Relaxed structures from a DFT study of Mo(N(CH3)2)2 adsorbed on Mo/N-terminated β-Mo2N(001)

They can include metastable forms and reference structures, such as a clean host or a free molecule. Learned potentials proposed many of the starting structures, and made any amorphous part.

A slab (C4H12Mo73N38), relaxed in rev-vdW-DF2 with the first 72 atoms held:
127
Lattice="12.0037 0 0 -3.0009 9.0027 0 0 0 27.5" pbc="T T F"
Mo 1.511 1.5 6
Mo 7.512 1.5 6
Mo -1.49 4.501 6
Mo 4.511 4.501 6
Mo 1.51 7.502 6
Mo 7.512 7.502 6
N 0.01 0 6.094
N 6.012 0 6.094
N 3.011 3.001 6.094
N 9.013 3.001 6.094
N 0.01 6.002 6.094
N 6.012 6.002 6.094
Mo 4.511 1.5 6.189
Mo 10.513 1.5 6.189
Mo 1.511 4.501 6.189
Mo 7.512 4.501 6.189
Mo -1.49 7.502 6.189
Mo 4.511 7.502 6.189
Mo 3.011 0 7.997
Mo 9.013 0 7.997
Mo 0.01 3.001 7.997
Mo 6.012 3.001 7.997
Mo 3.011 6.002 7.997
Mo 9.013 6.002 7.997
N 1.511 1.5 8.091
N 7.512 1.5 8.091
N -1.49 4.501 8.091
N 4.511 4.501 8.091
N 1.51 7.502 8.091
N 7.512 7.502 8.091
Mo 0.01 0 8.185
Mo 6.012 0 8.185
Mo 3.011 3.001 8.185
Mo 9.013 3.001 8.185
Mo 0.01 6.002 8.185
Mo 6.012 6.002 8.185
Mo 4.511 1.5 9.993
Mo 10.513 1.5 9.993
Mo 1.511 4.501 9.993
Mo 7.512 4.501 9.993
Mo -1.49 7.502 9.993
Mo 4.511 7.502 9.993
N 3.011 0 10.088
N 9.013 0 10.088
N 0.01 3.001 10.088
N 6.012 3.001 10.088
N 3.011 6.002 10.088
N 9.013 6.002 10.088
Mo 1.511 1.5 10.182
Mo 7.512 1.5 10.182
Mo -1.49 4.501 10.182
Mo 4.511 4.501 10.182
Mo 1.51 7.502 10.182
Mo 7.512 7.502 10.182
Mo 0.01 0 11.99
Mo 6.012 0 11.99
Mo 3.011 3.001 11.99
Mo 9.013 3.001 11.99
Mo 0.01 6.002 11.99
Mo 6.012 6.002 11.99
N 4.511 1.5 12.084
N 10.513 1.5 12.084
N 1.511 4.501 12.084
N 7.512 4.501 12.084
N -1.49 7.502 12.084
N 4.511 7.502 12.084
Mo 3.011 0 12.178
Mo 9.013 0 12.178
Mo 0.01 3.001 12.178
Mo 6.012 3.001 12.178
Mo 3.011 6.002 12.178
Mo 9.013 6.002 12.178
N -0.005 0.018 14.046
N 9.011 3.002 14.049
N 6.014 6 14.049
N 3.026 8.984 14.046
Mo 1.528 1.506 14.135
N 3.022 2.993 14.063
Mo -1.489 4.519 14.133
Mo 4.51 4.483 14.131
N -0.002 6.01 14.063
Mo 1.493 7.497 14.134
Mo 4.503 1.485 14.249
Mo 7.526 1.489 14.152
Mo 1.511 4.501 14.235
Mo -1.483 7.518 14.249
Mo 7.5 7.512 14.152
Mo 10.471 1.469 14.254
Mo 7.513 4.502 14.251
Mo 4.554 7.534 14.254
Mo 3.011 -0.001 15.976
Mo 9.013 0 15.981
Mo 6.012 0.051 16.033
Mo 6.012 3.005 15.977
Mo 8.959 2.987 16.042
Mo 6.064 6.017 16.042
Mo 9.012 5.997 15.978
Mo 9.011 8.952 16.033
Mo -0.03 2.974 16.064
Mo 2.876 3.12 16.142
Mo 0.144 5.882 16.14
Mo 3.051 6.029 16.062
N 1.511 1.446 16.247
N 4.575 4.486 16.239
N 10.449 4.516 16.24
N 1.51 7.555 16.246
N 7.514 1.49 16.345
N 7.51 7.513 16.346
Mo 1.514 4.499 17.825
N 0.052 3.054 18.294
N 2.97 5.95 18.293
H 1.473 1.492 18.605
H -1.476 4.508 18.602
H 4.508 4.505 18.602
H 1.541 7.502 18.603
H -0.232 1.034 18.919
H 10.035 2.817 18.936
H 4.991 6.2 18.928
H 3.243 7.972 18.917
C 0.518 1.848 19.008
C -1.138 3.55 19.013
C 4.165 5.463 19.01
C 2.498 7.153 19.006
H 0.642 2.067 20.085
H -0.908 3.681 20.087
H 3.94 5.335 20.085
H 2.375 6.934 20.084

A slab (C4H12Mo73N38), relaxed in rev-vdW-DF2 with the first 72 atoms held:
127
Lattice="12.0037 0 0 -3.0009 9.0027 0 0 0 27.5" pbc="T T F"
Mo 1.511 1.5 6
Mo 7.512 1.5 6
Mo -1.49 4.501 6
Mo 4.511 4.501 6
Mo 1.51 7.502 6
Mo 7.512 7.502 6
N 0.01 0 6.094
N 6.012 0 6.094
N 3.011 3.001 6.094
N 9.013 3.001 6.094
N 0.01 6.002 6.094
N 6.012 6.002 6.094
Mo 4.511 1.5 6.189
Mo 10.513 1.5 6.189
Mo 1.511 4.501 6.189
Mo 7.512 4.501 6.189
Mo -1.49 7.502 6.189
Mo 4.511 7.502 6.189
Mo 3.011 0 7.997
Mo 9.013 0 7.997
Mo 0.01 3.001 7.997
Mo 6.012 3.001 7.997
Mo 3.011 6.002 7.997
Mo 9.013 6.002 7.997
N 1.511 1.5 8.091
N 7.512 1.5 8.091
N -1.49 4.501 8.091
N 4.511 4.501 8.091
N 1.51 7.502 8.091
N 7.512 7.502 8.091
Mo 0.01 0 8.185
Mo 6.012 0 8.185
Mo 3.011 3.001 8.185
Mo 9.013 3.001 8.185
Mo 0.01 6.002 8.185
Mo 6.012 6.002 8.185
Mo 4.511 1.5 9.993
Mo 10.513 1.5 9.993
Mo 1.511 4.501 9.993
Mo 7.512 4.501 9.993
Mo -1.49 7.502 9.993
Mo 4.511 7.502 9.993
N 3.011 0 10.088
N 9.013 0 10.088
N 0.01 3.001 10.088
N 6.012 3.001 10.088
N 3.011 6.002 10.088
N 9.013 6.002 10.088
Mo 1.511 1.5 10.182
Mo 7.512 1.5 10.182
Mo -1.49 4.501 10.182
Mo 4.511 4.501 10.182
Mo 1.51 7.502 10.182
Mo 7.512 7.502 10.182
Mo 0.01 0 11.99
Mo 6.012 0 11.99
Mo 3.011 3.001 11.99
Mo 9.013 3.001 11.99
Mo 0.01 6.002 11.99
Mo 6.012 6.002 11.99
N 4.511 1.5 12.084
N 10.513 1.5 12.084
N 1.511 4.501 12.084
N 7.512 4.501 12.084
N -1.49 7.502 12.084
N 4.511 7.502 12.084
Mo 3.011 0 12.178
Mo 9.013 0 12.178
Mo 0.01 3.001 12.178
Mo 6.012 3.001 12.178
Mo 3.011 6.002 12.178
Mo 9.013 6.002 12.178
N 6.009 0.002 14.033
N 2.996 3.016 14.045
N 0.012 6.003 14.049
N 6.009 5.998 14.029
N 9.023 2.987 14.061
Mo 4.547 4.483 14.062
Mo 1.488 7.544 14.058
N -2.992 9 14.065
Mo 1.494 1.518 14.168
Mo 7.507 1.457 14.171
Mo 1.435 4.436 14.228
Mo -1.472 4.487 14.166
Mo 4.559 7.547 14.246
Mo 7.479 7.488 14.169
Mo 4.511 1.523 14.251
Mo 10.543 1.522 14.257
Mo 7.512 4.483 14.252
Mo -1.476 7.518 14.259
Mo 3.003 0.011 15.964
Mo 0.019 3.017 15.995
Mo 2.988 2.961 16.041
Mo 6.005 3.006 15.959
Mo -0.032 5.976 16.049
Mo 9.04 5.998 15.97
Mo 0.037 0.001 16.057
Mo 6.068 0.022 16.146
Mo 9.004 3.034 16.051
Mo 6.037 6.064 16.143
Mo 5.93 8.915 16.051
N 4.512 4.452 16.172
N 1.45 7.515 16.16
N 7.537 1.552 16.311
Mo 3.13 6.122 16.29
N 7.58 7.512 16.297
N 1.488 1.508 16.362
N -1.493 4.484 16.364
Mo 4.243 7.24 17.932
N 5.921 5.987 18.344
N 2.954 8.883 18.349
H 4.92 4.115 18.486
H 1.113 7.821 18.489
H 7.084 7.729 18.739
H 7.656 1.101 18.75
H 4.019 0.56 18.924
H 6.659 4.09 18.949
C 5.72 4.678 18.985
H 7.93 6.185 19.038
C 1.643 8.648 18.979
C 6.651 0.906 19.147
H 6.081 1.855 19.132
C 6.953 6.705 19.115
H 1.766 8.393 20.049
H 5.444 4.8 20.051
H 6.735 0.586 20.204
H 6.677 6.746 20.186
